Relaxed structures from a DFT study of an O vacancy near the interface of amorphous HfO2 on amorphous In3GaZn2O8

They can include metastable forms and reference structures, such as a clean host or a free molecule. Learned potentials proposed many of the starting structures, and made any amorphous part.

A reaction's end (Ga10HHf40In30O159Zn20, charge +1), relaxed in r2SCAN:
260
Lattice="11 0 0 0 11 0 0 0 26.6804" pbc="T T T"
O 7.835 0.885 0.001
In 1.688 9.328 0.177
O 4.359 5.644 0.316
O 4.945 0.041 0.547
O 3.442 8.271 0.647
Ga 0.887 4.163 0.746
In 9.49 2.038 0.877
O 0.457 7.751 0.902
O 10.45 5.4 0.953
Zn 5.017 1.934 1.052
O 7.448 9.644 1.406
O 6.971 5.435 1.528
Zn 6.886 7.549 1.543
O 8.855 7.414 1.607
In 9.6 9.531 1.736
O 0.669 10.22 1.828
O 0.544 2.703 1.91
In 1.792 1.023 2.001
O 1.929 5.131 1.99
In 4.717 9.559 1.979
Zn 7.174 0.448 2.142
In 3.642 6.524 2.062
Ga 0.708 6.545 2.349
O 9.192 0.526 2.429
O 3.534 2.228 2.372
O 6.397 2.351 2.435
In 8.86 5.307 2.413
Zn 5.909 4.187 2.497
O 9.094 3.247 2.779
O 5.299 7.689 2.769
O 3.042 10.501 2.946
O 2.092 7.456 3.192
Zn 3.01 3.849 3.297
O 4.569 5.082 3.481
O 5.755 10.78 3.465
O 10.498 6.057 3.645
In 1.473 9.317 3.711
Zn 4.218 0.938 3.797
O 10.224 9.174 3.845
Zn 7.681 2.447 3.945
In 10.979 3.404 3.971
O 0.684 1.281 4.214
O 7.884 5.685 4.281
In 9.893 0.201 4.484
In 5.73 6.635 4.68
In 9.209 7.462 4.662
O 1.834 3.977 4.781
O 7.242 8.168 4.779
O 7.955 0.732 4.932
In 6.595 10.006 5.271
O 3.471 1.393 5.462
O 9.794 3.698 5.629
O 3.79 6.952 5.649
O 7.037 3.136 5.673
O 1.81 9.346 5.757
Ga 8.079 4.684 5.869
In 1.519 1.17 6.213
In 2.597 5.287 6.218
O 4.704 9.754 6.268
O 6.297 5.562 6.371
O 10.625 0.086 6.489
Ga 3.322 8.509 6.507
O 9.862 7.98 6.551
Ga 4.236 0.453 6.871
Zn 5.487 3.628 6.87
In 7.606 1.452 6.968
Zn 0.281 9.213 6.973
O 7.414 10.373 7.175
O 5.542 1.604 7.398
O 3.813 4.266 7.504
O 8.812 5.327 7.465
O 1.002 5.565 7.464
In 10.583 4.001 7.66
O 2.721 0.322 7.881
O 0.851 2.273 7.913
Ga 9.143 7.07 7.941
O 9.076 2.352 8.066
Zn 6.347 6.091 8.187
O 2.844 8.119 8.247
In 10.313 0.61 8.554
O 7.536 7.575 8.75
O 6.327 4.102 8.794
O 0.493 9.791 8.847
Zn 1.482 6.747 8.965
In 7.021 9.688 9.074
Zn 2.135 1.946 9.349
O 10.427 7.049 9.274
Zn 5.402 1.313 9.407
In 2.64 9.812 9.511
In 4.31 4.472 9.562
O 4.959 10.379 9.592
O 7.277 1.218 9.666
In 8.024 3.386 9.729
O 9.05 10.047 9.712
O 10.065 4.252 9.792
O 5.274 6.447 9.841
O 3.983 2.45 9.887
O 2.648 5.665 10.235
Ga 10.517 8.821 10.248
O 10.433 1.205 10.521
O 2.323 0.457 10.744
O 1.369 8.057 10.697
Ga 9.818 5.923 10.76
In 7.021 7.089 11.008
O 8.017 5.28 11.136
In 3.761 7.216 11.112
In 8.508 0.579 11.225
O 1.658 2.956 11.194
O 6.666 9.12 11.162
O 9.182 7.677 11.325
In 10.614 3.031 11.592
Ga 5.165 10.14 11.564
O 8.507 2.702 11.738
O 3.564 9.168 11.655
Zn 0.765 0.394 11.84
In 3.579 1.913 11.94
O 4.066 4.078 12.074
In 2.044 4.786 12.101
O 10.821 9.699 12.077
O 5.449 0.883 12.241
O 10.889 5.258 12.162
O 5.408 6.775 12.551
In 1.372 8.368 12.792
Zn 8.064 4.233 12.851
O 8.085 10.732 13.034
In 9.142 8.815 13.095
O 10.835 1.489 13.182
Ga 5.017 5.097 13.232
O 2.601 6.594 13.191
O 2.635 1.017 13.611
O 6.418 4.058 13.741
O 5.262 9.86 13.718
O 10.727 7.525 13.87
O 1.22 3.918 13.952
O 7.735 7.694 14.039
Zn 5.876 8.036 14.027
Hf 6.429 0.382 14.254
Hf 10.983 5.599 14.333
Zn 3.424 10.372 14.341
O 9.203 4.612 14.366
Zn 9.828 0.677 14.712
Hf 1.191 2.026 14.715
O 2.268 8.764 14.71
O 4.36 5.261 14.984
O 5.198 1.899 15.061
Hf 3.183 6.943 15.326
O 8.187 0.194 15.458
Zn 8.275 6.726 15.549
O 0.566 10.995 15.488
O 10.383 2.413 15.685
Hf 5.858 3.842 15.711
O 4.908 7.981 15.71
O 1.481 5.905 15.783
O 9.99 5.935 16.246
O 5.912 10.78 16.242
O 2.415 2.367 16.323
O 7.53 2.678 16.291
O 7.018 5.372 16.34
O 3.237 10.672 16.306
Hf 9.196 3.881 16.359
Hf 1.459 9.676 16.672
Hf 4.373 1.229 16.835
O 7.657 7.921 17.045
Hf 7.838 0.814 17.335
O 4.813 3.351 17.345
O 2.538 7.728 17.273
O 10.849 8.248 17.325
Hf 5.868 8.936 17.289
O 10.99 4.001 17.64
Hf 0.593 6.332 17.585
O 9.606 10.666 17.931
Hf 1.785 3.095 18.047
O 8.539 4.558 18.199
O 5.967 1.247 18.318
Hf 6.997 5.975 18.339
Hf 9.12 8.727 18.331
O 5.262 7.311 18.361
O 7.297 10.01 18.504
O 8.986 1.945 18.616
O 2.118 5.052 18.634
O 1.91 10.181 18.56
O 3.343 1.859 18.714
O 4.734 9.792 18.872
O 0.718 1.78 19.165
Hf 3.43 8.173 19.167
Hf 5.207 2.953 19.404
Hf 9.9 3.63 19.445
O 8.255 7.124 19.442
O 6.003 4.763 19.475
O 10.629 5.894 19.452
Hf 9.968 0.416 19.822
O 1.456 7.695 19.762
Hf 2.515 0.482 20.047
O 10.066 9.128 20.09
Hf 6.207 10.981 20.133
O 6.757 2.182 20.547
Hf 1.55 5.748 20.503
O 3.659 6.642 20.525
O 4.514 0.976 20.741
O 0.546 3.963 20.834
O 8.662 4.535 20.766
O 2.95 9.539 20.916
O 8.178 10.854 20.898
O 0.632 0.001 21.022
O 9.709 2.098 21.081
O 4.228 3.645 21.054
Hf 9.287 6.398 21.107
Hf 0.746 8.945 21.317
O 2.296 1.872 21.65
O 5.951 9.718 21.775
O 0.145 6.883 21.884
Hf 7.515 3.339 21.977
Hf 4.477 5.462 22.011
O 7.975 7.655 22.016
Hf 0.435 2.323 22.106
O 6.466 5.084 22.362
O 2.338 5.466 22.358
Hf 7.991 9.591 22.534
Hf 4.108 2.144 22.603
Hf 4.068 9.167 22.679
O 10.128 9.394 22.869
O 2.01 8.395 22.973
O 8.933 5.512 23.089
O 3.966 0.09 23.186
O 6.122 2.284 23.203
O 4.953 7.298 23.163
O 4.11 4.093 23.514
O 8.616 2.839 23.62
O 0.523 0.849 23.71
Hf 1.431 6.605 23.669
Hf 7.227 6.58 23.703
O 0.379 3.465 23.762
O 8.415 0.029 24.168
O 7.31 8.608 24.263
O 3.211 1.987 24.568
Hf 10.288 10.497 24.6
Hf 9.624 4.336 24.675
O 3.878 9.182 24.826
Hf 7.214 1.913 24.945
O 2.898 6.199 24.939
O 6.028 0.178 24.959
O 5.787 5.739 25.002
O 10.938 6.142 24.963
H 0.897 9.193 25.222
Hf 4.04 0.175 25.275
Hf 1.155 1.999 25.297
Hf 3.963 4.228 25.48
O 8.372 6.08 25.489
Hf 4.505 7.327 25.6
O 8.188 3.462 26.011
Hf 7.244 9.865 25.991
O 5.475 2.922 26.072
O 9.375 9.14 26.098
O 10.715 0.741 26.171
O 10.71 3.266 26.169
O 2.24 3.578 26.295
Zn 6.862 4.865 26.39
O 2.313 0.46 26.495
Hf 9.865 7.091 26.453
O 6.066 8.243 26.534

A reaction's end (Ga10HHf40In30O159Zn20, charge +1), relaxed in r2SCAN:
260
Lattice="11 0 0 0 11 0 0 0 26.6804" pbc="T T T"
O 4.301 5.6 0.362
O 5.035 10.949 0.524
Ga 0.832 4.205 0.669
O 3.373 8.243 0.69
In 9.492 2.071 0.864
O 10.312 5.324 0.871
Zn 4.982 1.879 1.022
O 0.351 7.726 1.039
O 7.462 9.652 1.423
O 6.896 5.439 1.56
Zn 6.853 7.584 1.599
O 8.801 7.408 1.66
In 9.621 9.554 1.74
O 0.5 2.706 1.807
O 0.701 10.178 1.809
In 1.748 1.002 2.029
O 1.857 5.12 1.969
In 4.628 9.553 2.012
In 3.606 6.496 2.115
Zn 7.166 0.429 2.179
O 9.19 0.543 2.425
O 3.516 2.215 2.363
O 6.36 2.322 2.422
In 8.801 5.294 2.396
Ga 0.693 6.529 2.425
Zn 5.843 4.151 2.48
O 9.067 3.243 2.789
O 5.255 7.69 2.801
O 3.027 10.52 3.013
Zn 2.973 3.818 3.288
O 2.081 7.394 3.292
O 4.53 5.055 3.508
O 5.732 10.768 3.474
O 10.46 5.978 3.656
In 1.456 9.291 3.679
Zn 4.217 0.959 3.808
Zn 7.647 2.445 3.936
In 10.94 3.459 3.95
O 10.205 9.174 3.852
O 0.66 1.337 4.188
O 7.863 5.686 4.29
In 9.886 0.218 4.47
In 9.183 7.457 4.647
In 5.719 6.621 4.692
O 1.804 3.989 4.771
O 7.219 8.162 4.795
O 7.94 0.727 4.923
In 6.576 10.002 5.278
O 3.463 1.433 5.47
O 9.774 3.695 5.641
O 7.017 3.133 5.668
O 3.795 6.952 5.674
O 1.794 9.343 5.739
Ga 8.067 4.68 5.873
In 1.503 1.21 6.193
In 2.588 5.291 6.21
O 4.685 9.77 6.276
O 6.284 5.55 6.385
O 10.624 0.108 6.473
O 9.851 7.977 6.538
Ga 3.304 8.52 6.498
Ga 4.217 0.47 6.869
Zn 5.471 3.628 6.873
Zn 0.265 9.225 6.947
In 7.598 1.454 6.953
O 7.408 10.377 7.178
O 5.535 1.605 7.406
O 3.792 4.261 7.506
O 8.795 5.333 7.474
O 0.994 5.57 7.462
In 10.569 4.01 7.659
O 2.703 0.341 7.88
O 0.837 2.284 7.915
Ga 9.137 7.078 7.937
O 9.057 2.349 8.073
Zn 6.347 6.093 8.193
O 2.833 8.131 8.245
In 10.309 0.619 8.549
O 6.314 4.104 8.806
O 7.531 7.586 8.756
O 0.476 9.796 8.832
Zn 1.479 6.756 8.955
In 7.015 9.705 9.08
Zn 2.133 1.951 9.342
O 10.421 7.056 9.276
Zn 5.39 1.317 9.408
In 2.625 9.822 9.502
In 4.296 4.482 9.56
O 4.945 10.379 9.608
O 7.261 1.208 9.688
In 8.012 3.382 9.733
O 9.044 10.052 9.72
O 10.055 4.253 9.794
O 5.266 6.46 9.844
O 3.976 2.457 9.893
O 2.64 5.681 10.24
Ga 10.509 8.829 10.243
O 10.429 1.204 10.522
O 2.32 0.459 10.749
O 1.373 8.086 10.691
Ga 9.808 5.924 10.755
In 7.018 7.102 11
O 8.008 5.285 11.139
In 3.758 7.233 11.116
In 8.505 0.576 11.234
O 1.655 2.965 11.196
O 6.674 9.141 11.184
O 9.176 7.679 11.331
In 10.613 3.03 11.591
Ga 5.162 10.155 11.573
O 8.507 2.703 11.742
O 3.568 9.177 11.701
Zn 0.761 0.397 11.839
In 3.572 1.921 11.945
O 4.06 4.088 12.075
In 2.04 4.795 12.105
O 10.81 9.705 12.082
O 10.881 5.262 12.161
O 5.442 0.893 12.265
O 5.418 6.782 12.554
Zn 8.057 4.234 12.848
In 1.371 8.381 12.79
In 9.139 8.812 13.104
O 8.112 10.766 13.075
O 10.853 1.49 13.191
Ga 5.019 5.105 13.226
O 2.614 6.613 13.177
O 2.635 1.04 13.63
O 6.415 4.059 13.742
O 5.285 9.879 13.743
O 10.728 7.528 13.866
O 1.209 3.919 13.958
Zn 5.882 8.044 14.023
O 7.741 7.706 14.073
Hf 6.441 0.394 14.285
Hf 10.959 5.596 14.321
Zn 3.434 10.387 14.326
O 9.188 4.592 14.374
Zn 9.825 0.662 14.684
Hf 1.193 2.035 14.745
O 2.263 8.787 14.714
O 4.348 5.257 14.979
O 5.181 1.906 15.085
Hf 3.184 6.95 15.31
O 0.565 0.002 15.524
O 8.223 0.145 15.515
Zn 8.258 6.727 15.588
O 10.359 2.396 15.677
Hf 5.848 3.853 15.707
O 1.461 5.935 15.735
O 4.908 7.996 15.703
O 9.975 5.92 16.249
O 7.526 2.655 16.278
O 3.245 10.698 16.294
O 5.923 10.791 16.259
O 2.406 2.405 16.372
Hf 9.188 3.86 16.36
O 6.973 5.388 16.351
Hf 1.484 9.669 16.665
Hf 4.374 1.235 16.854
O 7.689 7.929 17.079
O 2.519 7.731 17.236
Hf 5.905 8.935 17.282
Hf 7.876 0.809 17.358
O 4.876 3.391 17.4
O 10.832 8.266 17.375
Hf 0.586 6.346 17.546
O 10.976 3.965 17.639
Hf 1.782 3.101 18.114
O 9.657 10.614 18.123
O 8.453 4.554 18.203
O 6.002 1.244 18.318
O 5.239 7.305 18.299
Hf 6.886 5.948 18.38
Hf 9.109 8.666 18.443
O 2.132 5.101 18.514
O 7.33 10.011 18.511
O 9.054 2.005 18.585
O 2.079 10.087 18.562
O 3.371 1.847 18.733
O 4.811 9.776 18.907
Hf 3.416 8.223 19.124
O 0.803 1.631 19.15
Hf 5.226 2.928 19.422
Hf 9.868 3.768 19.442
O 10.617 5.9 19.403
O 8.115 7.073 19.455
O 5.895 4.838 19.689
Hf 10.028 0.589 19.836
O 1.46 7.72 19.757
Hf 2.509 0.437 20.065
Hf 6.265 10.996 20.125
O 9.973 8.583 20.322
Hf 1.634 5.774 20.41
O 3.666 6.62 20.374
O 6.814 2.182 20.525
O 0.733 3.905 20.571
O 4.534 0.933 20.741
O 8.704 4.628 20.819
O 0.602 10.787 20.898
O 8.292 10.857 20.878
O 4.161 3.522 21.012
O 2.983 9.453 21.007
O 9.791 2.245 21.127
Hf 9.303 6.546 21.119
Hf 0.718 8.832 21.373
O 2.232 1.789 21.715
Hf 4.593 5.402 21.788
O 6.041 9.789 21.797
O 0.25 6.732 21.902
Hf 7.582 3.337 21.99
O 7.927 7.718 22.027
Hf 0.492 2.613 22.167
O 2.505 5.397 22.189
O 6.523 5.009 22.416
Hf 4.14 2.099 22.597
Hf 4.263 9.133 22.625
Hf 8.077 9.633 22.561
O 5.095 7.234 22.862
O 10.202 9.425 22.965
O 8.937 5.672 23.128
O 1.94 8.243 23.147
O 3.971 0.045 23.195
O 6.177 2.243 23.162
O 4.188 4.064 23.439
O 0.424 4.107 23.52
O 8.654 2.937 23.667
Hf 1.345 6.083 23.651
Hf 7.155 6.634 23.676
O 0.408 1.165 23.779
H 1.79 8.729 23.989
O 8.436 0.102 24.149
O 7.285 8.678 24.263
O 3.236 1.965 24.541
Hf 9.562 4.485 24.746
Hf 10.281 10.615 24.663
O 4.029 9.095 24.75
O 2.924 6.139 24.858
O 6.016 0.231 24.952
Hf 7.216 1.957 24.968
O 5.716 5.777 25.023
O 10.917 6.196 25.089
Hf 4.049 0.106 25.274
Hf 4.013 4.238 25.401
Hf 1.307 1.944 25.462
O 8.307 6.123 25.516
Hf 4.426 7.309 25.763
O 10.759 3.259 25.982
Hf 7.186 9.889 26.029
O 5.487 2.914 26.06
O 8.181 3.497 26.082
O 9.338 9.197 26.107
O 2.241 3.67 26.224
O 10.789 0.722 26.283
Zn 6.835 4.915 26.409
Hf 9.806 7.144 26.504
O 2.454 0.652 26.602
O 6.06 8.215 26.554
In 1.506 9.232 26.607
O 7.861 0.893 26.654

A reaction's end (Ga10HHf40In30O159Zn20, charge +1), relaxed in HSE06:
260
Lattice="11 0 0 0 11 0 0 0 26.6804" pbc="T T T"
In 1.681 9.333 0.181
O 4.355 5.677 0.315
O 4.924 0.064 0.568
O 3.443 8.301 0.644
Ga 0.883 4.165 0.754
In 9.509 2.026 0.885
O 0.467 7.754 0.883
O 10.454 5.412 0.958
Zn 5.024 1.952 1.069
O 7.462 9.664 1.391
O 7.002 5.449 1.53
Zn 6.889 7.565 1.535
O 8.864 7.44 1.595
In 9.599 9.547 1.737
O 0.666 10.226 1.827
O 0.573 2.692 1.918
In 1.817 1.02 1.962
O 1.931 5.154 1.973
In 4.704 9.58 1.986
Zn 7.169 0.452 2.146
In 3.645 6.55 2.057
Ga 0.711 6.561 2.339
O 9.193 0.535 2.437
O 3.533 2.232 2.389
O 6.41 2.371 2.447
In 8.882 5.319 2.425
Zn 5.936 4.214 2.503
O 9.127 3.261 2.777
O 5.295 7.714 2.764
O 3.025 10.507 2.943
O 2.095 7.483 3.163
Zn 3.01 3.879 3.272
O 4.578 5.111 3.461
O 5.742 10.784 3.476
O 10.488 6.124 3.63
In 1.464 9.324 3.705
Zn 4.191 0.937 3.816
O 10.216 9.193 3.844
Zn 7.708 2.446 3.944
In 10.997 3.366 3.987
O 0.66 1.282 4.26
O 7.898 5.696 4.281
In 9.888 0.196 4.498
In 5.717 6.645 4.684
In 9.198 7.482 4.658
O 1.832 4.025 4.751
O 7.228 8.172 4.783
O 7.958 0.721 4.936
In 6.581 10.004 5.274
O 3.442 1.36 5.489
O 9.812 3.713 5.624
O 7.058 3.135 5.673
O 3.776 6.947 5.656
O 1.797 9.339 5.745
Ga 8.09 4.687 5.858
In 1.506 1.113 6.242
In 2.587 5.28 6.224
O 4.694 9.748 6.266
O 6.303 5.566 6.353
O 10.611 0.061 6.504
O 9.857 7.953 6.547
Ga 3.309 8.509 6.504
Ga 4.234 0.439 6.891
Zn 5.503 3.631 6.871
In 7.599 1.448 6.96
Zn 0.269 9.196 6.977
O 7.385 10.381 7.175
O 5.542 1.602 7.386
O 3.831 4.291 7.495
O 8.812 5.309 7.462
O 1.012 5.525 7.486
In 10.58 3.978 7.657
O 2.722 0.292 7.9
O 0.844 2.247 7.913
Ga 9.147 7.044 7.939
O 9.075 2.325 8.053
Zn 6.353 6.073 8.179
O 2.815 8.126 8.239
In 10.299 0.596 8.563
O 7.538 7.561 8.736
O 6.332 4.098 8.799
O 0.471 9.78 8.858
Zn 1.483 6.73 8.979
In 7.027 9.662 9.064
O 10.418 7.032 9.279
Zn 5.412 1.322 9.402
Zn 2.133 1.927 9.357
In 4.306 4.468 9.544
In 2.618 9.789 9.526
O 5.004 10.388 9.568
O 7.284 1.269 9.693
In 8.028 3.377 9.725
O 9.031 10.05 9.718
O 10.051 4.235 9.785
O 5.272 6.425 9.842
O 3.982 2.458 9.889
O 2.664 5.66 10.254
Ga 10.505 8.81 10.255
O 10.424 1.189 10.524
O 2.323 0.441 10.749
O 1.34 8.051 10.709
Ga 9.814 5.907 10.761
In 7.014 7.065 10.988
O 8.02 5.277 11.138
In 3.783 7.184 11.14
O 6.654 9.08 11.143
In 8.501 0.588 11.225
O 1.651 2.948 11.193
O 9.175 7.666 11.318
Ga 5.172 10.128 11.528
In 10.617 3.016 11.579
O 3.583 9.145 11.577
O 8.527 2.706 11.74
Zn 0.755 0.381 11.844
In 3.576 1.902 11.931
O 4.049 4.055 12.102
In 2.044 4.768 12.102
O 10.813 9.683 12.092
O 5.433 0.862 12.228
O 10.891 5.237 12.154
O 5.418 6.745 12.555
In 1.338 8.323 12.793
Zn 8.057 4.218 12.857
O 8.064 10.714 13.008
In 9.125 8.804 13.074
O 10.845 1.492 13.187
Ga 5.004 5.077 13.246
O 2.613 6.587 13.177
O 2.643 1.022 13.603
O 6.411 4.049 13.749
O 5.245 9.849 13.704
O 10.706 7.497 13.856
O 1.23 3.921 13.95
Zn 5.874 8.031 14.018
O 7.739 7.731 14.072
Hf 6.421 0.363 14.239
Hf 10.977 5.579 14.33
Zn 3.413 10.365 14.337
O 9.197 4.61 14.374
Zn 9.842 0.695 14.738
Hf 1.204 2.024 14.707
O 2.255 8.753 14.694
O 4.364 5.261 14.995
O 5.216 1.886 15.065
Hf 3.181 6.942 15.328
O 8.178 0.222 15.438
O 0.578 0.001 15.499
Zn 8.274 6.724 15.556
O 10.404 2.433 15.685
Hf 5.867 3.833 15.718
O 4.904 7.975 15.709
O 1.475 5.911 15.777
O 9.995 5.923 16.244
O 5.918 10.77 16.239
O 2.421 2.36 16.322
O 7.535 2.682 16.306
O 3.24 10.665 16.301
Hf 9.198 3.882 16.371
O 7.027 5.362 16.35
Hf 1.468 9.674 16.675
Hf 4.377 1.224 16.831
O 7.654 7.907 17.066
Hf 7.833 0.808 17.328
O 4.815 3.328 17.339
O 2.538 7.728 17.27
O 10.847 8.239 17.333
Hf 5.865 8.928 17.293
Hf 0.588 6.321 17.582
O 10.99 4 17.652
O 9.591 10.659 17.919
Hf 1.784 3.088 18.039
O 8.552 4.564 18.208
O 5.967 1.238 18.32
Hf 7.005 5.974 18.343
Hf 9.119 8.724 18.339
O 5.264 7.308 18.367
O 7.293 10.005 18.499
O 8.994 1.938 18.607
O 2.108 5.048 18.631
O 1.922 10.171 18.56
O 3.345 1.862 18.712
O 4.737 9.779 18.873
O 0.732 1.767 19.154
Hf 3.429 8.167 19.172
Hf 5.206 2.942 19.407
O 6.014 4.741 19.45
Hf 9.9 3.624 19.453
O 10.635 5.892 19.465
O 8.263 7.122 19.454
Hf 9.975 0.413 19.808
O 1.461 7.693 19.77
Hf 2.518 0.483 20.043
O 10.077 9.147 20.083
Hf 6.207 10.977 20.13
Hf 1.545 5.746 20.503
O 3.65 6.628 20.526
O 6.751 2.178 20.556
O 4.512 0.976 20.735
O 0.548 3.955 20.834
O 8.668 4.523 20.778
O 2.954 9.537 20.917
O 8.177 10.849 20.887
O 0.643 0.003 21.015
O 9.735 2.081 21.063
O 4.254 3.65 21.068
Hf 9.288 6.39 21.115
Hf 0.751 8.949 21.315
O 2.302 1.874 21.646
O 5.956 9.724 21.776
O 0.146 6.89 21.886
Hf 7.481 3.361 21.982
Hf 4.458 5.471 22.033
O 7.989 7.661 22.023
Hf 0.441 2.311 22.102
O 6.453 5.11 22.362
O 2.325 5.471 22.364
Hf 7.998 9.599 22.53
Hf 4.106 2.147 22.607
Hf 4.073 9.181 22.681
O 10.13 9.408 22.868
O 2.009 8.405 22.971
O 8.92 5.514 23.089
O 3.984 0.101 23.195
O 6.113 2.301 23.216
O 4.947 7.314 23.157
O 4.096 4.094 23.524
O 8.602 2.849 23.602
O 0.527 0.851 23.71
Hf 1.429 6.62 23.67
Hf 7.225 6.598 23.702
O 0.364 3.447 23.769
O 8.416 0.028 24.171
O 7.314 8.621 24.257
O 3.201 1.983 24.571
Hf 10.292 10.504 24.598
Hf 9.617 4.341 24.667
O 3.881 9.197 24.821
Hf 7.214 1.931 24.948
O 2.904 6.218 24.933
O 6.031 0.197 24.987
O 5.781 5.761 25.001
O 10.936 6.144 24.957
H 0.914 9.204 25.218
Hf 4.042 0.185 25.284
Hf 1.149 2.016 25.289
Hf 3.958 4.254 25.486
O 8.376 6.099 25.478
Hf 4.506 7.351 25.605
O 8.177 3.486 25.978
Hf 7.263 9.877 25.981
O 5.462 2.952 26.089
O 9.39 9.15 26.092
O 10.72 0.752 26.163
O 10.697 3.271 26.186
O 2.231 3.593 26.288
Zn 6.871 4.893 26.386
O 2.31 0.46 26.5
Hf 9.868 7.097 26.456
O 6.074 8.264 26.523
O 7.855 0.91 26.677
